Relaxed structures from a DFT study of these cases:
- a parallel bilayer of InSe in AbbA BccB stacking; under a vertical pressure of 0.5 GPa, sites lettered from the bottom, anions in capitals
- a parallel bilayer of InSe midway between AbbA BccB and AbbA CaaC stacking; under a vertical pressure of 0.5 GPa, sites lettered from the bottom, anions in capitals
- a parallel bilayer of InSe in AbbA AbbA stacking; under a vertical pressure of 0.5 GPa, sites lettered from the bottom, anions in capitals
- a parallel bilayer of InSe sliding from AbbA BccB to AbbA CaaC stacking; under a vertical pressure of 0.5 GPa, sites lettered from the bottom, anions in capitals
- a parallel bilayer of InSe with its upper layer shifted 1/6 of the cell's long diagonal from AbbA AbbA stacking; under a vertical pressure of 0.5 GPa, sites lettered from the bottom, anions in capitals
- a parallel bilayer of InSe with its upper layer shifted 5/12 of the cell's long diagonal from AbbA AbbA stacking; under a vertical pressure of 0.5 GPa, sites lettered from the bottom, anions in capitals

They can include metastable forms, forms that only their symmetry keeps from distorting, and reference structures, such as a clean host or a free molecule. Many lattices were held, and may come from another functional.

A free-standing sheet (4 In and 4 Se atoms), relaxed in r2SCAN+rVV10 under a vertical pressure of 0.5 GPa:
8
Lattice="3.4685 -2.0026 0 3.4685 2.0026 0 0 0 28" pbc="T T F"
Se 0 0 6.791
In 2.312 0 8.065
In 2.312 0 10.846
Se 0 0 12.124
Se 0 0 15.876
In 2.312 0 17.154
In 2.312 0 19.935
Se 0 0 21.209

A free-standing sheet (4 In and 4 Se atoms), relaxed in r2SCAN+rVV10 with the layers' lateral shift held under a vertical pressure of 0.5 GPa:
8
Lattice="3.4685 -2.0026 0 3.4685 2.0026 0 0 0 28" pbc="T T F"
Se 0.034 0 6.954
In 2.347 0 8.228
In 2.281 0 11.008
Se 6.9 0 12.285
Se 1.191 0 15.715
In 3.496 0 16.992
In 3.437 0 19.772
Se 1.125 0 21.046

A free-standing sheet (4 In and 4 Se atoms), relaxed in r2SCAN+rVV10 under a vertical pressure of 0.5 GPa:
8
Lattice="3.4685 -2.0026 0 3.4685 2.0026 0 0 0 28" pbc="T T F"
Se 0 0 7.158
In 2.312 0 8.432
In 2.312 0 11.213
Se 0 0 12.488
Se 2.312 0 15.513
In 4.625 0 16.787
In 4.625 0 19.568
Se 2.312 0 20.842

A free-standing sheet (4 In and 4 Se atoms), relaxed in r2SCAN+rVV10 with the layers' lateral shift held under a vertical pressure of 0.5 GPa:
8
Lattice="3.4685 -2.0026 0 3.4685 2.0026 0 0 0 28" pbc="T T F"
Se 6.92 0 7.121
In 2.295 0 8.395
In 2.329 0 11.176
Se 0.017 0 12.451
Se 2.877 0 15.55
In 5.195 0 16.824
In 5.213 0 19.605
Se 2.901 0 20.879

A free-standing sheet (4 In and 4 Se atoms), relaxed in r2SCAN+rVV10 with the layers' lateral shift held under a vertical pressure of 0.5 GPa:
8
Lattice="3.4685 -2.0026 0 3.4685 2.0026 0 0 0 28" pbc="T T F"
Se 6.933 0 7.092
In 2.308 0 8.366
In 2.318 0 11.146
Se 0.002 0 12.421
Se 3.471 0 15.579
In 5.786 0 16.854
In 5.777 0 19.634
Se 3.465 0 20.908

A free-standing sheet (4 In and 4 Se atoms), relaxed in rev-vdW-DF2 under a vertical pressure of 0.5 GPa:
8
Lattice="3.4942 -2.0174 0 3.4942 2.0174 0 0 0 29" pbc="T T F"
Se 0 0 7.286
In 2.329 0 8.578
In 2.329 0 11.373
Se 0 0 12.671
Se 0 0 16.329
In 2.329 0 17.627
In 2.329 0 20.422
Se 0 0 21.714

A free-standing sheet (4 In and 4 Se atoms), relaxed in rev-vdW-DF2 with the layers' lateral shift held under a vertical pressure of 0.5 GPa:
8
Lattice="3.4942 -2.0174 0 3.4942 2.0174 0 0 0 29" pbc="T T F"
Se 0.039 0 7.445
In 2.369 0 8.738
In 2.294 0 11.532
Se 6.945 0 12.83
Se 1.204 0 16.169
In 3.524 0 17.467
In 3.46 0 20.262
Se 1.13 0 21.555

A free-standing sheet (4 In and 4 Se atoms), relaxed in rev-vdW-DF2 under a vertical pressure of 0.5 GPa:
8
Lattice="3.4942 -2.0174 0 3.4942 2.0174 0 0 0 29" pbc="T T F"
Se 0 0 7.658
In 2.329 0 8.95
In 2.329 0 11.745
Se 0 0 13.042
Se 2.329 0 15.959
In 4.659 0 17.254
In 4.659 0 20.049
Se 2.329 0 21.341

A free-standing sheet (4 In and 4 Se atoms), relaxed in rev-vdW-DF2 with the layers' lateral shift held under a vertical pressure of 0.5 GPa:
8
Lattice="3.4942 -2.0174 0 3.4942 2.0174 0 0 0 29" pbc="T T F"
Se 6.968 0 7.625
In 2.309 0 8.917
In 2.35 0 11.711
Se 0.021 0 13.008
Se 2.897 0 15.993
In 5.233 0 17.289
In 5.253 0 20.083
Se 2.923 0 21.375

A free-standing sheet (4 In and 4 Se atoms), relaxed in rev-vdW-DF2 with the layers' lateral shift held under a vertical pressure of 0.5 GPa:
8
Lattice="3.4942 -2.0174 0 3.4942 2.0174 0 0 0 29" pbc="T T F"
Se 6.982 0 7.59
In 2.323 0 8.882
In 2.338 0 11.677
Se 0.004 0 12.974
Se 3.499 0 16.026
In 5.832 0 17.323
In 5.817 0 20.118
Se 3.488 0 21.41

A free-standing sheet (4 In and 4 Se atoms), relaxed in optB86b-vdW under a vertical pressure of 0.5 GPa:
8
Lattice="3.4831 -2.011 0 3.4831 2.011 0 0 0 29" pbc="T T F"
Se 0 0 7.283
In 2.322 0 8.581
In 2.322 0 11.37
Se 0 0 12.674
Se 0 0 16.326
In 2.322 0 17.63
In 2.322 0 20.419
Se 0 0 21.717

A free-standing sheet (4 In and 4 Se atoms), relaxed in optB86b-vdW with the layers' lateral shift held under a vertical pressure of 0.5 GPa:
8
Lattice="3.4831 -2.011 0 3.4831 2.011 0 0 0 29" pbc="T T F"
Se 0.041 0 7.442
In 2.364 0 8.741
In 2.284 0 11.529
Se 6.921 0 12.833
Se 1.202 0 16.167
In 3.515 0 17.471
In 3.446 0 20.26
Se 1.125 0 21.558

A free-standing sheet (4 In and 4 Se atoms), relaxed in optB86b-vdW under a vertical pressure of 0.5 GPa:
8
Lattice="3.4831 -2.011 0 3.4831 2.011 0 0 0 29" pbc="T T F"
Se 0 0 7.653
In 2.322 0 8.95
In 2.322 0 11.74
Se 0 0 13.041
Se 2.322 0 15.96
In 4.644 0 17.26
In 4.644 0 20.049
Se 2.322 0 21.347

A free-standing sheet (4 In and 4 Se atoms), relaxed in optB86b-vdW with the layers' lateral shift held under a vertical pressure of 0.5 GPa:
8
Lattice="3.4831 -2.011 0 3.4831 2.011 0 0 0 29" pbc="T T F"
Se 6.945 0 7.617
In 2.301 0 8.915
In 2.343 0 11.704
Se 0.021 0 13.006
Se 2.887 0 15.995
In 5.216 0 17.296
In 5.237 0 20.085
Se 2.915 0 21.383

A free-standing sheet (4 In and 4 Se atoms), relaxed in optB86b-vdW with the layers' lateral shift held under a vertical pressure of 0.5 GPa:
8
Lattice="3.4831 -2.011 0 3.4831 2.011 0 0 0 29" pbc="T T F"
Se 6.96 0 7.585
In 2.316 0 8.883
In 2.33 0 11.672
Se 0.004 0 12.974
Se 3.487 0 16.026
In 5.814 0 17.328
In 5.799 0 20.117
Se 3.477 0 21.415

A free-standing sheet (4 In and 4 Se atoms), relaxed in LDA under a vertical pressure of 0.5 GPa:
8
Lattice="3.422 -1.9757 0 3.422 1.9757 0 0 0 28" pbc="T T F"
Se 0 0 6.912
In 2.281 0 8.188
In 2.281 0 10.923
Se 0 0 12.206
Se 0 0 15.794
In 2.281 0 17.077
In 2.281 0 19.812
Se 0 0 21.088

A free-standing sheet (4 In and 4 Se atoms), relaxed in LDA with the layers' lateral shift held under a vertical pressure of 0.5 GPa:
8
Lattice="3.422 -1.9757 0 3.422 1.9757 0 0 0 28" pbc="T T F"
Se 0.032 0 7.077
In 2.313 0 8.353
In 2.252 0 11.087
Se 6.81 0 12.37
Se 1.171 0 15.63
In 3.445 0 16.912
In 3.395 0 19.647
Se 1.114 0 20.923

A free-standing sheet (4 In and 4 Se atoms), relaxed in LDA under a vertical pressure of 0.5 GPa:
8
Lattice="3.422 -1.9757 0 3.422 1.9757 0 0 0 28" pbc="T T F"
Se 0 0 7.311
In 2.281 0 8.588
In 2.281 0 11.322
Se 0 0 12.606
Se 2.281 0 15.396
In 4.563 0 16.677
In 4.563 0 19.412
Se 2.281 0 20.688

A free-standing sheet (4 In and 4 Se atoms), relaxed in LDA with the layers' lateral shift held under a vertical pressure of 0.5 GPa:
8
Lattice="3.422 -1.9757 0 3.422 1.9757 0 0 0 28" pbc="T T F"
Se 6.824 0 7.271
In 2.261 0 8.547
In 2.302 0 11.283
Se 0.02 0 12.566
Se 2.838 0 15.435
In 5.125 0 16.717
In 5.144 0 19.452
Se 2.863 0 20.728

A free-standing sheet (4 In and 4 Se atoms), relaxed in LDA with the layers' lateral shift held under a vertical pressure of 0.5 GPa:
8
Lattice="3.422 -1.9757 0 3.422 1.9757 0 0 0 28" pbc="T T F"
Se 6.837 0 7.237
In 2.274 0 8.513
In 2.29 0 11.248
Se 0.005 0 12.531
Se 3.427 0 15.469
In 5.712 0 16.752
In 5.696 0 19.487
Se 3.415 0 20.763

A free-standing sheet (4 In and 4 Se atoms), relaxed in r2SCAN+rVV10 with the layers' lateral shift held under a vertical pressure of 0.5 GPa:
8
Lattice="3.4685 -2.0026 0 3.4685 2.0026 0 0 0 28" pbc="T T F"
Se 3.465 1.968 7.042
In 2.308 -0.034 8.316
In 2.318 0.031 11.096
Se 3.471 -1.964 12.372
Se 3.471 0.462 15.628
In 5.786 0.47 16.904
In 5.777 0.535 19.684
Se 3.465 0.535 20.958
